Relaxed structures from a DFT study of these cases:
- tetrakis(dimethylamido)hafnium adsorbed on a full inhibitor layer of benzaldehyde (bound by benzaldehyde → C7H5O* + ½ H2; 2.0 per nm²) on bare W(110)
- the reaction Hf(NMe2)4 → C8H23HfN4* + H* (by C-H scission; Hf(NMe2)4 = tetrakis(dimethylamido)hafnium) at a full inhibitor layer of benzaldehyde (bound by benzaldehyde → C7H5O* + ½ H2; 2.0 per nm²) on bare W(110)
- the reaction [C7H5O]* + Hf(NMe2)4 → NMe2* + [C7H5O]Hf(NMe2)3* (Hf(NMe2)4 = tetrakis(dimethylamido)hafnium) at a full inhibitor layer of benzaldehyde (bound by benzaldehyde → C7H5O* + ½ H2; 2.0 per nm²) on bare W(110)
- the reaction Hf(NMe2)4 → Hf(NMe2)3* + NMe2* (Hf(NMe2)4 = tetrakis(dimethylamido)hafnium) at a full inhibitor layer of benzaldehyde (bound by benzaldehyde → C7H5O* + ½ H2; 2.0 per nm²) on bare W(110)
- tetrakis(dimethylamido)hafnium adsorbed on a full inhibitor layer of benzaldehyde (bound by benzaldehyde → C7H5O* + ½ H2; 2.0 per nm²), less one molecule per cell, on bare W(110)
- the reaction Hf(NMe2)4 → C8H23HfN4* + H* (by C-H scission; Hf(NMe2)4 = tetrakis(dimethylamido)hafnium) at a full inhibitor layer of benzaldehyde (bound by benzaldehyde → C7H5O* + ½ H2; 2.0 per nm²), less one molecule per cell, on bare W(110)

They can include metastable forms and reference structures, such as a clean host or a free molecule. Learned potentials proposed many of the starting structures, and made any amorphous part.

A slab (C29H39HfN4O3W84), relaxed in r2SCAN+rVV10 with the first 42 atoms held:
160
Lattice="12.9382 0 0 -5.9863 11.47 0 0 0 30" pbc="T T F"
W 3.862 0.273 6
W 11.586 0.819 6
W 6.373 1.365 6
W 1.159 1.912 6
W 8.883 2.458 6
W 3.669 3.004 6
W -1.545 3.55 6
W 6.179 4.096 6
W 0.965 4.643 6
W 8.69 5.189 6
W 3.476 5.735 6
W -1.738 6.281 6
W 5.986 6.827 6
W 0.772 7.374 6
W 8.497 7.92 6
W 3.283 8.466 6
W -1.931 9.012 6
W 5.793 9.558 6
W 0.579 10.104 6
W -4.635 10.651 6
W 3.09 11.197 6
W 0 0 8.235
W 7.724 0.546 8.235
W 2.51 1.092 8.235
W 10.235 1.639 8.235
W 5.021 2.185 8.235
W -0.193 2.731 8.235
W 7.531 3.277 8.235
W 2.317 3.823 8.235
W 10.042 4.37 8.235
W 4.828 4.916 8.235
W -0.386 5.462 8.235
W 7.338 6.008 8.235
W 2.124 6.554 8.235
W -3.09 7.101 8.235
W 4.635 7.647 8.235
W -0.579 8.193 8.235
W 7.145 8.739 8.235
W 1.931 9.285 8.235
W -3.283 9.832 8.235
W 4.441 10.378 8.235
W -0.772 10.924 8.235
W 8.499 7.93 10.449
W 5.803 9.553 10.44
W -4.65 10.669 10.441
W 3.862 0.254 10.459
W 11.586 0.816 10.45
W 6.384 1.391 10.473
W 1.158 1.925 10.479
W 8.883 2.459 10.477
W 3.681 3.011 10.49
W -1.536 3.562 10.475
W 6.18 4.098 10.467
W 0.982 4.662 10.489
W 8.677 5.176 10.483
W 3.481 5.731 10.473
W -1.752 6.298 10.45
W 5.978 6.809 10.479
W 0.769 7.371 10.451
W 3.288 8.474 10.475
W -1.922 8.987 10.459
W 0.583 10.101 10.487
W 3.101 11.216 10.498
W 5.029 2.193 12.584
W -0.168 2.678 12.627
W -0.391 5.492 12.649
W 7.369 6.042 12.584
W 7.145 8.691 12.602
W 1.841 9.273 12.639
W -3.291 9.825 12.597
W -0.805 10.993 12.584
W 7.724 0.552 12.736
W 2.56 1.081 12.732
W 10.356 1.701 12.687
W 2.35 3.832 12.726
W 10.052 4.382 12.705
W 2.125 6.689 12.686
W -3.125 7.067 12.685
W 4.642 7.671 12.694
W 4.451 10.377 12.679
W -5.946 11.461 12.69
W 7.544 3.268 12.78
W 4.822 4.921 12.787
W -0.606 8.207 12.78
C 0.841 4.721 14.227
O 0.876 3.341 14.343
C -2.553 8.341 14.298
C 3.159 11.055 14.265
O 1.902 10.47 14.362
C -4.734 9.61 14.51
C -2.615 10.843 14.636
C 9.086 0.971 14.732
C 2.091 5.286 14.724
H 7.689 8.64 14.718
C -3.294 9.551 14.725
C 7.804 1.665 14.842
C 10.256 3.145 14.847
C 8.985 3.84 14.846
C 3.29 4.45 14.837
O -1.236 8.319 14.764
C -5.505 10.819 14.834
C 1.207 0.574 14.934
C 2.653 0.636 14.898
C 10.317 1.706 14.891
C 4.682 6.5 14.854
C 2.179 6.712 14.892
C 3.486 7.311 14.861
H -1.544 10.839 14.903
C 7.751 3.097 14.998
C 4.59 5.06 15.001
H 6.951 1.102 15.203
H 3.174 3.445 15.226
H -1.813 3.68 15.212
H 8.973 4.857 15.217
H 5.592 6.955 15.23
H 3.565 8.334 15.212
H 11.158 1.21 15.354
H 0.704 1.43 15.362
H 1.341 7.21 15.37
H 6.524 10.702 15.413
H 3.131 1.376 15.531
H 6.965 3.527 15.603
H 5.324 4.563 15.619
H -1.19 5.679 16.062
H 8.277 7.245 16.211
H -3.124 6.401 16.35
H 5.375 0.919 16.566
H 0.234 4.842 16.662
H 1.713 11.19 16.735
C -0.539 5.573 16.935
C 9.127 7.051 16.893
H 1.693 9.486 17.145
N -0.205 10.389 17.165
N 0.047 6.848 17.293
N -3.153 8.259 17.304
Hf -1.11 8.553 17.31
H -4.874 9.488 17.331
H 4.053 0.086 17.389
C 5.142 0.194 17.369
C 1.227 10.449 17.38
H 1.99 6.13 17.706
H -1.119 5.124 17.762
H 8.726 6.487 17.753
C -4.057 9.149 17.99
C 1.162 6.667 18.197
H 5.447 0.67 18.314
H -3.532 10.036 18.354
H 1.478 10.705 18.422
H 1.545 7.629 18.546
H -4.522 8.664 18.863
H 0.879 6.086 19.089
H -1.998 6.781 19.406
N -1.095 8.684 19.369
H -0.232 10.551 19.757
C -1.65 7.56 20.092
C -0.627 9.687 20.288
H -2.509 7.857 20.714
H -0.91 7.101 20.767
H 0.169 9.303 20.948
H -1.435 10.041 20.952

A slab (C29H39HfN4O3W84), relaxed in r2SCAN+rVV10 with the first 42 atoms held:
160
Lattice="12.9382 0 0 -5.9863 11.47 0 0 0 30" pbc="T T F"
W 3.862 0.273 6
W 11.586 0.819 6
W 6.373 1.365 6
W 1.159 1.912 6
W 8.883 2.458 6
W 3.669 3.004 6
W -1.545 3.55 6
W 6.179 4.096 6
W 0.965 4.643 6
W 8.69 5.189 6
W 3.476 5.735 6
W -1.738 6.281 6
W 5.986 6.827 6
W 0.772 7.374 6
W 8.497 7.92 6
W 3.283 8.466 6
W -1.931 9.012 6
W 5.793 9.558 6
W 0.579 10.104 6
W -4.635 10.651 6
W 3.09 11.197 6
W 0 0 8.235
W 7.724 0.546 8.235
W 2.51 1.092 8.235
W 10.235 1.639 8.235
W 5.021 2.185 8.235
W -0.193 2.731 8.235
W 7.531 3.277 8.235
W 2.317 3.823 8.235
W 10.042 4.37 8.235
W 4.828 4.916 8.235
W -0.386 5.462 8.235
W 7.338 6.008 8.235
W 2.124 6.554 8.235
W -3.09 7.101 8.235
W 4.635 7.647 8.235
W -0.579 8.193 8.235
W 7.145 8.739 8.235
W 1.931 9.285 8.235
W -3.283 9.832 8.235
W 4.441 10.378 8.235
W -0.772 10.924 8.235
W 11.594 0.82 10.448
W 6.179 4.097 10.448
W 0.773 7.376 10.439
W -4.646 10.672 10.44
W 3.863 0.258 10.452
W 6.386 1.396 10.454
W 1.151 1.935 10.49
W 8.891 2.457 10.485
W 3.68 3.016 10.47
W -1.541 3.555 10.492
W 0.97 4.653 10.487
W 8.671 5.175 10.492
W 3.475 5.736 10.477
W -1.76 6.291 10.459
W 5.975 6.807 10.489
W 8.499 7.929 10.456
W 3.286 8.472 10.497
W -1.919 8.991 10.453
W 5.805 9.545 10.452
W 0.593 10.105 10.494
W 3.099 11.205 10.493
W 10.297 1.633 12.636
W 5.04 2.218 12.56
W 7.372 6.055 12.596
W 2.088 6.613 12.633
W 7.141 8.691 12.613
W -3.287 9.832 12.592
W -0.795 11.015 12.594
W 0.076 0.013 12.693
W 7.638 0.618 12.704
W 2.581 1.114 12.736
W -0.181 2.739 12.655
W 2.425 3.804 12.702
W -0.432 5.553 12.653
W -3.128 7.072 12.694
W -0.584 8.257 12.743
W 1.91 9.299 12.668
W 4.553 10.388 12.684
W 7.547 3.28 12.786
W 10.063 4.389 12.774
W 4.821 4.932 12.775
W 4.644 7.692 12.76
O 0.976 3.681 14.232
C 0.964 5.117 14.214
O 2.276 10.767 14.213
C 3.555 11.446 14.235
C -2.537 8.372 14.295
C -4.716 9.678 14.504
O -1.199 8.376 14.645
C -2.583 10.868 14.62
H 7.677 8.726 14.725
C -3.271 9.585 14.725
C 9.39 1.319 14.778
C 8.011 1.86 14.756
C 3.369 4.718 14.758
C 2.207 5.644 14.762
C -5.467 10.907 14.828
C 1.273 0.655 14.915
C 2.72 0.674 14.899
C 10.491 2.222 14.9
C 2.415 7.048 14.908
H -1.507 10.848 14.862
C 7.774 3.268 15.006
C 10.238 3.664 15.016
C 8.909 4.145 15.048
C 4.708 5.246 14.99
C 4.863 6.676 15.1
C 3.776 7.554 15.07
H 7.24 1.202 15.152
H 3.188 3.734 15.186
H 1.586 7.659 15.246
H 0.793 1.527 15.345
H 11.438 1.836 15.258
H -1.919 4.294 15.425
H 8.746 5.17 15.36
H 5.826 7.052 15.426
H 3.904 8.567 15.432
H 6.572 10.809 15.43
H 3.225 1.408 15.519
H 6.886 3.553 15.552
H 5.396 4.636 15.559
H -0.034 11.362 16.196
H 8.627 7.502 16.382
H 1.758 9.724 16.369
H -0.584 6.712 16.452
H 0.795 5.787 17.058
H -0.84 5.113 17.174
H -4.489 9.956 17.167
C -0.254 6.044 17.262
H -3.179 6.464 17.254
C -0.254 11.195 17.266
C 9.082 7.315 17.369
C 1.503 9.594 17.432
H -1.323 11.385 17.413
H 1.76 8.572 17.726
N 0.1 9.859 17.674
H 6.292 0.491 17.828
N -3.143 8.468 17.866
H 2.151 10.281 18
H 8.272 7.01 18.053
C -4.021 9.597 18.094
Hf -1.201 8.523 18.519
H -3.467 10.437 18.528
N -0.416 6.659 18.563
H -4.831 9.345 18.797
H 1.095 5.543 19.528
C 0.031 5.805 19.636
H -0.532 4.859 19.663
N -1.332 9.14 20.447
H 0.359 10.376 20.498
H -0.099 6.305 20.597
H -3.098 8.035 20.733
C -0.446 10.039 21.154
C -2.426 8.696 21.288
H -0.982 10.928 21.521
H -3.022 9.544 21.66
H 0.008 9.554 22.031
H -2.064 8.143 22.167

A slab (C29H39HfN4O3W84), relaxed in r2SCAN+rVV10 with the first 42 atoms held:
160
Lattice="12.9382 0 0 -5.9863 11.47 0 0 0 30" pbc="T T F"
W 3.862 0.273 6
W 11.586 0.819 6
W 6.373 1.365 6
W 1.159 1.912 6
W 8.883 2.458 6
W 3.669 3.004 6
W -1.545 3.55 6
W 6.179 4.096 6
W 0.965 4.643 6
W 8.69 5.189 6
W 3.476 5.735 6
W -1.738 6.281 6
W 5.986 6.827 6
W 0.772 7.374 6
W 8.497 7.92 6
W 3.283 8.466 6
W -1.931 9.012 6
W 5.793 9.558 6
W 0.579 10.104 6
W -4.635 10.651 6
W 3.09 11.197 6
W 0 0 8.235
W 7.724 0.546 8.235
W 2.51 1.092 8.235
W 10.235 1.639 8.235
W 5.021 2.185 8.235
W -0.193 2.731 8.235
W 7.531 3.277 8.235
W 2.317 3.823 8.235
W 10.042 4.37 8.235
W 4.828 4.916 8.235
W -0.386 5.462 8.235
W 7.338 6.008 8.235
W 2.124 6.554 8.235
W -3.09 7.101 8.235
W 4.635 7.647 8.235
W -0.579 8.193 8.235
W 7.145 8.739 8.235
W 1.931 9.285 8.235
W -3.283 9.832 8.235
W 4.441 10.378 8.235
W -0.772 10.924 8.235
W -1.767 6.295 10.447
W 0.756 7.377 10.445
W -4.643 10.671 10.446
W 3.863 0.253 10.456
W 11.595 0.821 10.461
W 6.399 1.387 10.466
W 1.159 1.928 10.486
W 8.892 2.454 10.476
W 3.692 3.01 10.474
W -1.53 3.564 10.483
W 6.186 4.092 10.452
W 0.974 4.655 10.479
W 8.676 5.173 10.48
W 3.474 5.733 10.474
W 5.966 6.804 10.483
W 8.497 7.933 10.462
W 3.282 8.467 10.486
W -1.933 8.994 10.459
W 5.804 9.548 10.456
W 0.594 10.105 10.49
W 3.107 11.208 10.506
W 5.051 2.211 12.568
W -0.135 2.744 12.632
W -0.447 5.561 12.648
W 7.346 6.02 12.581
W 2.08 6.603 12.622
W 7.105 8.739 12.604
W -3.275 9.84 12.632
W -0.793 11.007 12.573
W 0.065 0.011 12.722
W 7.738 0.552 12.735
W 2.58 1.109 12.738
W 10.369 1.704 12.688
W 2.44 3.806 12.697
W 10.05 4.378 12.709
W -3.126 7.069 12.713
W 4.618 7.695 12.75
W -0.622 8.248 12.709
W 1.858 9.249 12.665
W 4.462 10.386 12.697
W 7.554 3.274 12.776
W 4.829 4.933 12.781
H 8.145 7.241 13.716
O 0.983 3.681 14.231
C 0.966 5.115 14.198
C -2.58 8.403 14.299
C 3.17 11.077 14.271
O 1.916 10.489 14.377
C -4.761 9.74 14.545
C -2.597 10.918 14.625
C 9.103 0.996 14.732
C 7.828 1.71 14.821
C 3.361 4.702 14.755
C 2.208 5.641 14.757
O -1.241 8.387 14.791
H 7.591 8.836 14.805
C -3.306 9.625 14.77
C 1.26 0.722 14.907
C 2.712 0.729 14.905
C 10.344 1.712 14.897
C 10.304 3.152 14.877
C 9.051 3.86 14.869
C 2.438 7.043 14.892
H -1.52 10.914 14.878
C -5.493 10.978 14.863
C 7.794 3.144 14.988
C 4.707 5.211 14.994
C 4.879 6.637 15.088
C 3.806 7.534 15.052
H 6.96 1.165 15.172
H -1.754 3.676 15.231
H 3.169 3.721 15.185
H 9.063 4.879 15.236
H 1.618 7.675 15.212
H 11.181 1.195 15.343
H 0.787 1.604 15.323
H 5.85 7.008 15.391
H 3.951 8.546 15.408
H 3.214 1.452 15.539
H 6.563 10.89 15.49
H 7.013 3.576 15.598
H 5.393 4.585 15.55
H 8.614 7.044 15.619
H -1.18 5.864 16.051
C 8.588 6.851 16.688
H 7.099 0.105 16.798
H 2.408 9.648 16.8
H 0.19 5.137 16.883
Hf -1.347 8.587 16.9
C -0.747 5.688 17.044
H -4.175 10.001 17.047
H 7.735 6.308 17.11
H 5.361 0.078 17.187
N 0.352 9.676 17.266
N -3.383 7.24 17.41
H 1.755 8.114 17.405
C 0.348 11.117 17.435
C 1.699 9.195 17.507
H -1.434 5.023 17.598
N -0.514 6.937 17.741
C -3.765 10.29 18.013
H -3.837 11.387 18.089
N -2.402 9.836 18.169
H 2.041 9.466 18.52
H 0.589 11.405 18.471
C -3.446 6.92 18.831
H -4.426 9.876 18.796
H 1.126 6.248 18.876
C 0.149 6.74 19.004
H -2.634 6.234 19.072
H 8.535 6.464 19.1
H -3.288 7.83 19.407
H 0.315 7.695 19.504
C -1.897 10.242 19.463
H -0.869 9.905 19.606
H -1.917 11.336 19.583
H -0.44 6.099 19.683
H -2.507 9.827 20.284

A slab (C29H39HfN4O3W84), relaxed in r2SCAN+rVV10 with the first 42 atoms held:
160
Lattice="12.9382 0 0 -5.9863 11.47 0 0 0 30" pbc="T T F"
W 3.862 0.273 6
W 11.586 0.819 6
W 6.373 1.365 6
W 1.159 1.912 6
W 8.883 2.458 6
W 3.669 3.004 6
W -1.545 3.55 6
W 6.179 4.096 6
W 0.965 4.643 6
W 8.69 5.189 6
W 3.476 5.735 6
W -1.738 6.281 6
W 5.986 6.827 6
W 0.772 7.374 6
W 8.497 7.92 6
W 3.283 8.466 6
W -1.931 9.012 6
W 5.793 9.558 6
W 0.579 10.104 6
W -4.635 10.651 6
W 3.09 11.197 6
W 0 0 8.235
W 7.724 0.546 8.235
W 2.51 1.092 8.235
W 10.235 1.639 8.235
W 5.021 2.185 8.235
W -0.193 2.731 8.235
W 7.531 3.277 8.235
W 2.317 3.823 8.235
W 10.042 4.37 8.235
W 4.828 4.916 8.235
W -0.386 5.462 8.235
W 7.338 6.008 8.235
W 2.124 6.554 8.235
W -3.09 7.101 8.235
W 4.635 7.647 8.235
W -0.579 8.193 8.235
W 7.145 8.739 8.235
W 1.931 9.285 8.235
W -3.283 9.832 8.235
W 4.441 10.378 8.235
W -0.772 10.924 8.235
W 6.176 4.097 10.443
W -4.634 10.67 10.445
W 3.863 0.257 10.453
W 11.599 0.817 10.451
W 6.388 1.398 10.453
W 1.15 1.935 10.492
W 8.891 2.452 10.481
W 3.678 3.02 10.469
W -1.541 3.555 10.496
W 0.966 4.657 10.487
W 8.673 5.169 10.488
W 3.468 5.738 10.477
W -1.765 6.292 10.452
W 5.97 6.803 10.483
W 0.763 7.383 10.455
W 8.501 7.932 10.462
W 3.284 8.471 10.497
W -1.924 8.994 10.461
W 5.813 9.541 10.452
W 0.595 10.11 10.493
W 3.101 11.203 10.493
W 10.307 1.616 12.635
W 5.051 2.233 12.562
W 7.348 6.021 12.587
W 2.083 6.622 12.636
W 7.119 8.722 12.608
W -3.259 9.841 12.631
W -0.79 11.025 12.593
W 0.096 0.002 12.714
W 7.635 0.622 12.701
W 2.586 1.13 12.727
W -0.181 2.741 12.654
W 2.417 3.817 12.702
W -0.441 5.564 12.657
W -3.103 7.066 12.711
W -0.594 8.273 12.712
W 1.91 9.31 12.667
W 4.562 10.371 12.673
W 7.563 3.28 12.786
W 10.078 4.384 12.756
W 4.824 4.933 12.777
W 4.639 7.687 12.754
H 8.167 7.251 13.71
O 0.974 3.673 14.244
C 0.957 5.104 14.21
O 2.277 10.767 14.205
C 3.565 11.413 14.228
C -2.553 8.407 14.282
C -4.746 9.766 14.528
C -2.571 10.938 14.585
C 8.072 1.875 14.743
C 9.435 1.287 14.77
C 3.368 4.722 14.761
C 2.197 5.638 14.762
O -1.231 8.402 14.796
H 7.59 8.869 14.784
C -3.287 9.634 14.777
H -1.491 10.942 14.846
C 1.29 0.743 14.901
C 2.737 0.744 14.888
C 10.571 2.138 14.909
C 2.388 7.044 14.914
C -5.473 11.006 14.853
C 7.884 3.292 14.996
C 10.367 3.578 15.039
C 4.704 5.266 14.987
H 7.284 1.238 15.139
C 9.069 4.111 15.055
C 4.839 6.701 15.091
C 3.741 7.565 15.073
H 3.197 3.74 15.195
H 0.828 1.63 15.318
H 11.502 1.71 15.26
H 8.955 5.144 15.349
H 1.55 7.645 15.252
H -1.753 4.184 15.408
H 5.799 7.094 15.404
H 3.862 8.586 15.415
H 3.25 1.47 15.508
H 6.575 10.929 15.47
H 7.019 3.602 15.569
H 5.401 4.66 15.553
H 8.518 7.231 15.732
H -0.728 6.238 16.22
H 5.798 1.06 16.422
H 1.803 10.976 16.489
C 8.608 6.964 16.781
Hf -1.554 8.989 16.834
H 1.544 9.304 16.994
H 0.782 5.983 17.092
H -4.635 9.805 17.061
N -0.181 10.507 17.069
C -0.265 6.291 17.211
C 1.256 10.338 17.192
C 5.456 0.43 17.261
H 4.375 0.547 17.343
H 7.801 6.395 17.254
N -3.287 7.308 17.416
N -0.356 7.631 17.759
H -0.75 5.537 17.854
C -4.266 10.156 18.022
N -2.838 9.988 18.13
H -4.558 11.213 18.122
H 5.92 0.841 18.171
H 1.599 10.602 18.206
C -3.211 6.914 18.818
H -4.806 9.603 18.814
H 1.423 7.476 18.883
H -2.306 6.33 18.976
C 0.362 7.741 19.006
H 8.853 6.332 19.122
H -3.131 7.813 19.429
H 0.314 8.76 19.392
C -2.382 10.483 19.412
H -1.297 10.408 19.499
H 3.326 0.068 19.563
H -0.048 7.067 19.776
H -2.83 9.921 20.251

A slab (C21H15O3W84), relaxed in r2SCAN+rVV10 with the first 42 atoms held:
123
Lattice="12.9382 0 0 -5.9863 11.47 0 0 0 22.5" pbc="T T F"
W 3.862 0.273 6
W 11.586 0.819 6
W 6.373 1.365 6
W 1.159 1.912 6
W 8.883 2.458 6
W 3.669 3.004 6
W -1.545 3.55 6
W 6.179 4.096 6
W 0.965 4.643 6
W 8.69 5.189 6
W 3.476 5.735 6
W -1.738 6.281 6
W 5.986 6.827 6
W 0.772 7.374 6
W 8.497 7.92 6
W 3.283 8.466 6
W -1.931 9.012 6
W 5.793 9.558 6
W 0.579 10.104 6
W -4.635 10.651 6
W 3.09 11.197 6
W 0 0 8.235
W 7.724 0.546 8.235
W 2.51 1.092 8.235
W 10.235 1.639 8.235
W 5.021 2.185 8.235
W -0.193 2.731 8.235
W 7.531 3.277 8.235
W 2.317 3.823 8.235
W 10.042 4.37 8.235
W 4.828 4.916 8.235
W -0.386 5.462 8.235
W 7.338 6.008 8.235
W 2.124 6.554 8.235
W -3.09 7.101 8.235
W 4.635 7.647 8.235
W -0.579 8.193 8.235
W 7.145 8.739 8.235
W 1.931 9.285 8.235
W -3.283 9.832 8.235
W 4.441 10.378 8.235
W -0.772 10.924 8.235
W 11.594 0.82 10.448
W 6.18 4.098 10.448
W 0.774 7.375 10.439
W -4.645 10.672 10.442
W 3.863 0.258 10.453
W 6.386 1.396 10.454
W 1.151 1.935 10.489
W 8.89 2.456 10.484
W 3.68 3.016 10.47
W -1.542 3.556 10.492
W 0.97 4.653 10.488
W 8.672 5.176 10.492
W 3.475 5.736 10.478
W -1.76 6.292 10.459
W 5.975 6.807 10.488
W 8.498 7.929 10.458
W 3.286 8.471 10.496
W -1.92 8.991 10.454
W 5.806 9.545 10.452
W 0.594 10.105 10.494
W 3.099 11.205 10.494
W 10.3 1.633 12.639
W 5.042 2.219 12.559
W 7.372 6.055 12.596
W 2.087 6.615 12.637
W 7.143 8.693 12.616
W -3.286 9.832 12.599
W -0.795 11.014 12.59
W 0.075 0.013 12.694
W 7.643 0.618 12.708
W 2.58 1.112 12.736
W -0.178 2.739 12.654
W 2.426 3.804 12.7
W -0.434 5.554 12.654
W -3.128 7.074 12.696
W -0.585 8.256 12.742
W 1.908 9.3 12.669
W 4.55 10.387 12.682
W 7.548 3.279 12.786
W 10.064 4.39 12.769
W 4.819 4.934 12.775
W 4.642 7.692 12.757
O 0.975 3.682 14.229
C 0.957 5.119 14.219
O 2.249 10.757 14.23
C 3.526 11.427 14.235
C -2.532 8.376 14.3
C -4.711 9.675 14.518
O -1.193 8.386 14.636
C -2.579 10.876 14.63
H 7.691 8.72 14.74
C -3.266 9.59 14.735
C 9.376 1.303 14.778
C 8.004 1.864 14.769
C 3.361 4.722 14.759
C 2.198 5.647 14.769
C -5.467 10.902 14.833
C 1.268 0.654 14.91
C 2.716 0.681 14.897
C 10.493 2.184 14.905
C 2.407 7.051 14.916
H -1.502 10.865 14.88
C 7.797 3.28 15.007
C 10.267 3.626 15.034
C 4.701 5.247 14.99
C 8.953 4.133 15.069
C 4.856 6.677 15.096
C 3.769 7.555 15.07
H 7.224 1.22 15.17
H 3.182 3.737 15.184
H 0.784 1.525 15.338
H 11.431 1.775 15.261
H 1.579 7.662 15.257
H -1.871 4.242 15.425
H 8.811 5.161 15.377
H 5.821 7.054 15.415
H 3.903 8.571 15.42
H 6.572 10.805 15.433
H 3.211 1.417 15.521
H 6.916 3.584 15.553
H 5.39 4.635 15.556

A slab (C29H39HfN4O3W84), relaxed in r2SCAN+rVV10 with the first 42 atoms held:
160
Lattice="12.9382 0 0 -5.9863 11.47 0 0 0 30" pbc="T T F"
W 3.862 0.273 6
W 11.586 0.819 6
W 6.373 1.365 6
W 1.159 1.912 6
W 8.883 2.458 6
W 3.669 3.004 6
W -1.545 3.55 6
W 6.179 4.096 6
W 0.965 4.643 6
W 8.69 5.189 6
W 3.476 5.735 6
W -1.738 6.281 6
W 5.986 6.827 6
W 0.772 7.374 6
W 8.497 7.92 6
W 3.283 8.466 6
W -1.931 9.012 6
W 5.793 9.558 6
W 0.579 10.104 6
W -4.635 10.651 6
W 3.09 11.197 6
W 0 0 8.235
W 7.724 0.546 8.235
W 2.51 1.092 8.235
W 10.235 1.639 8.235
W 5.021 2.185 8.235
W -0.193 2.731 8.235
W 7.531 3.277 8.235
W 2.317 3.823 8.235
W 10.042 4.37 8.235
W 4.828 4.916 8.235
W -0.386 5.462 8.235
W 7.338 6.008 8.235
W 2.124 6.554 8.235
W -3.09 7.101 8.235
W 4.635 7.647 8.235
W -0.579 8.193 8.235
W 7.145 8.739 8.235
W 1.931 9.285 8.235
W -3.283 9.832 8.235
W 4.441 10.378 8.235
W -0.772 10.924 8.235
W 3.856 0.256 10.447
W 6.375 1.392 10.434
W 6.179 4.102 10.44
W -4.649 10.671 10.441
W 11.589 0.82 10.466
W 1.149 1.922 10.491
W 8.897 2.467 10.472
W 3.68 3.005 10.472
W -1.547 3.539 10.505
W 0.962 4.643 10.482
W 8.701 5.194 10.495
W 3.473 5.732 10.472
W -1.764 6.288 10.476
W 5.982 6.813 10.478
W 0.767 7.385 10.46
W 8.505 7.942 10.468
W 3.286 8.461 10.48
W -1.929 8.986 10.467
W 5.8 9.554 10.464
W 0.583 10.107 10.457
W 3.114 11.194 10.482
W 7.675 0.533 12.613
W 5.063 2.175 12.572
W -0.389 5.502 12.627
W 7.365 6.035 12.577
W 2.111 6.574 12.64
W 7.142 8.719 12.601
W -3.263 9.844 12.626
W -0.761 10.962 12.572
W 0.031 0.021 12.716
W 2.578 1.093 12.73
W -0.199 2.711 12.681
W 7.53 3.302 12.687
W 2.427 3.778 12.69
W -0.594 8.233 12.698
W 1.885 9.234 12.723
W 4.442 10.37 12.674
W 10.237 1.71 12.776
W 10.005 4.39 12.788
W 4.842 4.915 12.76
W -3.091 7.064 12.837
W 4.654 7.646 12.757
C 1.033 5 14.193
O 0.983 3.58 14.254
C -2.543 8.504 14.308
C 3.06 10.502 14.306
C -4.766 9.716 14.53
C 6.808 2.023 14.643
N 9.839 5.724 14.567
C -2.657 10.982 14.648
C 8.668 0.39 14.703
C 3.425 4.512 14.748
C 2.299 5.469 14.747
O 2.185 9.547 14.703
C 7.245 0.639 14.771
H 7.713 5.751 14.798
O -1.188 8.515 14.806
H 7.65 8.759 14.762
C -3.316 9.672 14.761
C 1.156 0.697 14.912
C 2.609 0.769 14.905
C 9.673 1.424 14.899
H 5.759 2.221 14.926
C 9.176 2.784 14.866
C 7.745 3.086 14.881
C 2.548 6.859 14.884
C -5.539 10.925 14.858
H -1.59 11.008 14.913
C 4.777 4.997 14.981
C 4.984 6.418 15.026
C 3.92 7.343 15.002
H 3.221 3.516 15.127
H -1.054 5.933 15.071
H 1.749 7.495 15.234
H 0.617 11.354 15.215
H 0.642 1.555 15.328
H 9.81 3.515 15.347
H 5.954 6.777 15.343
C 8.635 5.928 15.374
H 4.08 8.338 15.395
H 6.488 10.81 15.435
H 10.542 1.192 15.506
H 3.076 1.511 15.545
H 7.403 3.929 15.455
H 5.473 4.361 15.515
C -2.015 5.752 15.547
H 8.624 6.953 15.765
H -1.948 4.801 16.096
H 8.605 5.241 16.233
H -2.212 6.529 16.303
H 0.41 5.723 16.553
Hf -1.023 8.751 16.857
H 5.546 1.159 17.138
H -3.648 10.415 17.181
H 7.693 0.002 17.259
N -0.19 10.543 17.349
H 4.047 0.248 17.386
H 8.138 9.124 17.502
H 1.751 9.722 17.452
C 0.604 6.046 17.573
C 5.101 0.302 17.667
H 1.691 5.999 17.728
C 1.209 10.623 17.745
N 0.095 7.377 17.81
C -3.861 9.58 17.85
N -2.781 8.612 17.869
H 0.14 5.322 18.26
H 8.903 7.021 18.464
H 5.148 0.527 18.744
H -2.312 6.778 18.795
C -3.108 7.524 18.775
H 1.309 10.757 18.833
H -4.043 9.987 18.855
C 0.348 7.791 19.185
H 1.424 7.869 19.391
H -0.1 8.769 19.395
H -3.267 7.888 19.8
H -0.083 7.073 19.896
